Relaxed crystal structures

CoBTe3 (P4/nmm), relaxed in r2SCAN+rVV10:
{"group": "P4/nmm", "origin": 2, "cell": {"a": 3.017, "c": 24.983}, "sites": [["Co", "2c", 0.25, 0.25, 0.0559], ["B", "2a", 0.75, 0.25, 0], ["Te", "2c", 0.25, 0.25, 0.576], ["Te", "2c", 0.25, 0.25, 0.7187], ["Te", "2c", 0.25, 0.25, 0.8798]]}

CoBTe3 (R-3), relaxed in r2SCAN+rVV10:
{"group": "R-3", "cell": {"a": 6.396, "c": 17.661}, "sites": [["Co", "6c", 0, 0, 0.334], ["B", "6c", 0, 0, 0.0475], ["Te", "18f", 0.3407, 0.0003, 0.0818]]}

CoBTe3 (C2/m), relaxed in r2SCAN+rVV10:
{"group": "C2/m", "cell": {"a": 6.501, "b": 11.209, "c": 6.22, "beta": 113.08}, "sites": [["Co", "4g", 0, 0.3358, 0], ["B", "4i", 0.1366, 0, 0.3336], ["Te", "4i", 0.7586, 0, 0.2549], ["Te", "8j", 0.2709, 0.1728, 0.2501]]}

CoBTe3 (P-3), relaxed in r2SCAN+rVV10:
{"group": "P-3", "cell": {"a": 13.99, "c": 8.143}, "sites": [["Co", "1b", 0, 0, 0.5], ["Co", "2d", "2/3", "1/3", 0.1665], ["Co", "3f", 0.5, 0, 0.5], ["Co", "6g", 0.1852, 0.367, 0.1767], ["B", "6g", 0.9222, 0.9883, 0.1638], ["B", "6g", 0.98, 0.1041, 0.0401], ["Te", "6g", 0.8024, 0.9769, 0.3482], ["Te", "6g", 0.9485, 0.2375, 0.0966], ["Te", "6g", 0.5168, 0.3444, -0.0112], ["Te", "6g", 0.8168, 0.3205, 0.3553], ["Te", "6g", 0.5999, 0.5288, 0.7819], ["Te", "6g", 0.7116, 0.1337, 0.5496]]}

CoBTe3 (P21), relaxed in r2SCAN+rVV10:
{"group": "P2_1", "cell": {"a": 6.053, "b": 4.012, "c": 75.604, "beta": 87.74}, "sites": [["Co", "2a", 0.3728, 0.625, 0.005], ["Co", "2a", 0.8728, 0.625, 0.005], ["B", "2a", 0.3682, 0.1183, 0.0143], ["B", "2a", 0.8681, 0.1182, 0.0143], ["B", "2a", 0.1157, 0.8725, 0.019], ["B", "2a", 0.6158, 0.8726, 0.019], ["Co", "2a", 0.1109, 0.3642, 0.0286], ["Co", "2a", 0.6109, 0.3645, 0.0287], ["Co", "2a", 0.3565, 0.8739, 0.0387], ["Co", "2a", 0.8558, 0.8739, 0.0387], ["B", "2a", 0.3515, 0.3879, 0.0486], ["B", "2a", 0.851, 0.3876, 0.0486], ["B", "2a", 0.0993, 0.6497, 0.0526], ["B", "2a", 0.5992, 0.6499, 0.0527], ["Co", "2a", 0.0952, 0.1593, 0.0611], ["Co", "2a", 0.5949, 0.16, 0.0612], ["Te", "2a", 0.0836, 0.6479, 0.0838], ["Te", "2a", 0.5842, 0.649, 0.0841], ["Te", "2a", 0.8612, 0.1049, 0.1233], ["Te", "2a", 0.1998, 0.5462, 0.1362], ["Te", "2a", 0.5255, 0.0967, 0.1501], ["Te", "2a", 0.8738, 0.5932, 0.1757], ["Te", "2a", 0.2075, 0.0303, 0.1894], ["Te", "2a", 0.541, 0.5917, 0.2031], ["Te", "2a", 0.8801, 0.0916, 0.2291], ["Te", "2a", 0.2141, 0.5258, 0.2427], ["Te", "2a", 0.5472, 0.0906, 0.2565], ["Te", "2a", 0.8874, 0.5924, 0.2822], ["Te", "2a", 0.2212, 0.0266, 0.2959], ["Te", "2a", 0.5546, 0.5922, 0.3097], ["Te", "2a", 0.8944, 0.0944, 0.3354], ["Te", "2a", 0.2276, 0.5296, 0.349], ["Te", "2a", 0.561, 0.0948, 0.3629], ["Te", "2a", 0.8997, 0.5992, 0.3887], ["Te", "2a", 0.2304, 0.0398, 0.4021], ["Te", "2a", 0.5639, 0.6017, 0.4163], ["Te", "2a", 0.9015, 0.1093, 0.442], ["Te", "2a", 0.2234, 0.5669, 0.4546], ["Te", "2a", 0.5542, 0.1138, 0.47], ["Te", "2a", 0.8456, 0.6078, 0.4947]]}

CoBTe3 (P21), relaxed in r2SCAN+rVV10:
{"group": "P2_1", "cell": {"a": 3.115, "b": 3.963, "c": 139.48, "beta": 90.59}, "sites": [["Co", "2a", 0.219, 0, 0.4315], ["Co", "2a", 0.2269, 0.2074, 0.4489], ["Co", "2a", 0.235, 0.9697, 0.4669], ["Co", "2a", 0.2431, 0.2097, 0.4848], ["Co", "2a", 0.2512, 0.9698, 0.5027], ["Co", "2a", 0.2593, 0.21, 0.5205], ["Co", "2a", 0.2674, 0.969, 0.5385], ["Co", "2a", 0.2756, 0.2178, 0.5565], ["B", "2a", 0.221, 0.4931, 0.436], ["B", "2a", 0.2292, 0.7145, 0.4541], ["B", "2a", 0.2373, 0.4646, 0.472], ["B", "2a", 0.2454, 0.7146, 0.4899], ["B", "2a", 0.2535, 0.4649, 0.5077], ["B", "2a", 0.2616, 0.7149, 0.5256], ["B", "2a", 0.2697, 0.4638, 0.5434], ["B", "2a", 0.278, 0.7285, 0.5619], ["Te", "2a", 0.2131, 0.4894, 0.4191], ["Te", "2a", 0.2934, 0.5141, 0.6027], ["Te", "2a", 0.2994, 0.066, 0.6198], ["Te", "2a", 0.3069, 0.5591, 0.6368], ["Te", "2a", 0.3117, 0.0203, 0.6551], ["Te", "2a", 0.3169, 0.543, 0.6729], ["Te", "2a", 0.322, 0.0716, 0.6906], ["Te", "2a", 0.3271, 0.5574, 0.7082], ["Te", "2a", 0.3328, 0.0381, 0.7258], ["Te", "2a", 0.3391, 0.5544, 0.7437], ["Te", "2a", 0.346, 0.077, 0.7614], ["Te", "2a", 0.3535, 0.5613, 0.7789], ["Te", "2a", 0.3619, 0.0444, 0.7967], ["Te", "2a", 0.3709, 0.5632, 0.8144], ["Te", "2a", 0.3804, 0.0778, 0.8321], ["Te", "2a", 0.3906, 0.559, 0.8497], ["Te", "2a", 0.4014, 0.0493, 0.8674], ["Te", "2a", 0.4127, 0.5687, 0.8851], ["Te", "2a", 0.4248, 0.0744, 0.9028], ["Te", "2a", 0.4373, 0.5557, 0.9204], ["Te", "2a", 0.4507, 0.0522, 0.9381], ["Te", "2a", 0.4644, 0.5698, 0.9558], ["Te", "2a", 0.4785, 0.0707, 0.9735], ["Te", "2a", 0.4927, 0.5544, 0.9912]]}

CoBTe3 (C2/m), relaxed in r2SCAN+rVV10:
{"group": "C2/m", "cell": {"a": 177.008, "b": 3.132, "c": 6.35, "beta": 90.15}, "sites": [["Co", "4i", 0.2169, 0, 0.3832], ["Co", "4i", 0.2202, 0, 0.7985], ["Co", "4i", 0.2337, 0, 0.0257], ["Co", "4i", 0.238, 0, 0.433], ["Co", "4i", 0.2508, 0, 0.6595], ["Co", "4i", 0.2553, 0, 0.0674], ["Co", "4i", 0.2684, 0, 0.2917], ["Co", "4i", 0.2725, 0, 0.7125], ["B", "4i", 0.2226, 0, 0.1146], ["B", "4i", 0.2269, 0, 0.5256], ["B", "4i", 0.2397, 0, 0.7499], ["B", "4i", 0.2442, 0, 0.1586], ["B", "4i", 0.2571, 0, 0.3845], ["B", "4i", 0.2613, 0, 0.7931], ["B", "4i", 0.2746, 0, 0.0197], ["B", "4i", 0.2785, 0, 0.4404], ["Te", "4i", 0.0088, 0, 0.0021], ["Te", "4i", 0.0088, 0, 0.5021], ["Te", "4i", 0.0269, 0, 0.0066], ["Te", "4i", 0.0269, 0, 0.5065], ["Te", "4i", 0.045, 0, 0.0105], ["Te", "4i", 0.045, 0, 0.5105], ["Te", "4i", 0.0627, 0, 0.0141], ["Te", "4i", 0.0627, 0, 0.5141], ["Te", "4i", 0.0808, 0, 0.0178], ["Te", "4i", 0.0808, 0, 0.5177], ["Te", "4i", 0.0988, 0, 0.0209], ["Te", "4i", 0.0988, 0, 0.5209], ["Te", "4i", 0.1164, 0, 0.0232], ["Te", "4i", 0.1165, 0, 0.5232], ["Te", "4i", 0.1348, 0, 0.0248], ["Te", "4i", 0.1347, 0, 0.5249], ["Te", "4i", 0.1531, 0, 0.0255], ["Te", "4i", 0.153, 0, 0.5247], ["Te", "4i", 0.1702, 0, 0.024], ["Te", "4i", 0.1703, 0, 0.5248], ["Te", "4i", 0.1881, 0, 0.5255], ["Te", "4i", 0.1885, 0, 0.0177], ["Te", "4i", 0.291, 0, 0.1732], ["Te", "4i", 0.2935, 0, 0.7145]]}

CoBTe3 (P-3m1), relaxed in r2SCAN+rVV10:
{"group": "P-3m1", "cell": {"a": 3.656, "c": 19.156}, "sites": [["B", "2c", 0, 0, 0.0438], ["Co", "2c", 0, 0, 0.3514], ["Te", "2d", "1/3", "2/3", 0.096], ["Te", "2d", "2/3", "1/3", 0.2789], ["Te", "2d", "1/3", "2/3", 0.4226]]}

CoBTe3 (P-3), relaxed in r2SCAN+rVV10:
{"group": "P-3", "cell": {"a": 10.584, "c": 13.831}, "sites": [["B", "6g", 0.1019, 0.0887, 0.0993], ["B", "6g", 0.1624, 0.141, 0.9763], ["Co", "6g", 0.4172, 0.14, 0.3176], ["Co", "6g", 0.5733, 0.8536, 0.3125], ["Te", "6g", 0.3786, 0.3377, 0.9715], ["Te", "2d", "2/3", "1/3", 0.0469], ["Te", "6g", 0.279, 0.2289, 0.2029], ["Te", "6g", 0.5299, 0.6206, 0.2338], ["Te", "2d", "2/3", "1/3", 0.25], ["Te", "6g", 0.7454, 0.7983, 0.4085], ["Te", "6g", 0.4467, 0.3599, 0.4171], ["Te", "2d", "1/3", "2/3", 0.4009]]}

CoBTe3 (C2/m), relaxed in r2SCAN+rVV10:
{"group": "C2/m", "cell": {"a": 19.812, "b": 3.633, "c": 18.936, "beta": 103.25}, "sites": [["Co", "4i", 0.029, 0, 0.1529], ["Co", "4i", 0.3031, 0, 0.8476], ["Co", "4i", 0.3638, 0, 0.1519], ["B", "4i", 0.0435, 0, 0.513], ["B", "4i", 0.313, 0, 0.4509], ["B", "4i", 0.3338, 0, 0.5425], ["Te", "4i", 0.0957, 0, 0.4163], ["Te", "4i", 0.095, 0, 0.9206], ["Te", "4i", 0.1548, 0, 0.2245], ["Te", "4i", 0.1777, 0, 0.7751], ["Te", "4i", 0.2388, 0, 0.0801], ["Te", "4i", 0.2486, 0, 0.6036], ["Te", "4i", 0.4143, 0, 0.4146], ["Te", "4i", 0.4285, 0, 0.9192], ["Te", "4i", 0.4887, 0, 0.2268]]}
